Relaxed surfaces of SnNbO3F (P21/c)

Miller indices refer to the conventional cell with roughly a = 12.4 Å, b = 4.9 Å, c = 5.6 Å, beta = 98.3°. A slab's termination, or an adsorbate's site, needn't be the most stable one. Unless it was free, the lattice is the bulk crystal's, which may come from another functional.

A (100) slab (4 F, 4 Nb, 12 O and 4 Sn atoms), relaxed in r2SCAN:
24
Lattice="4.9026 0 0 0 5.5689 0 0 0 25.5858" pbc="T T F"
F 3.283 1.579 7.417
F 4.071 4.364 7.417
Sn 4.792 0.61 8.487
Sn 2.562 3.395 8.487
O 4.046 2.548 9.771
O 3.308 5.332 9.771
O 1.404 1.58 10.941
O 1.048 4.364 10.941
Nb 2.499 0.18 11.415
Nb 4.855 2.964 11.415
O 3.962 1.149 12.274
O 3.392 3.933 12.274
O 0.94 2.765 13.312
O 1.511 5.55 13.312
Nb 0.047 0.95 14.171
Nb 2.404 3.734 14.171
O 3.499 2.334 14.644
O 3.855 5.118 14.644
O 0.857 1.366 15.815
O 1.595 4.151 15.815
Sn 2.34 0.519 17.098
Sn 0.111 3.303 17.098
F 1.62 2.335 18.169
F 0.831 5.119 18.169
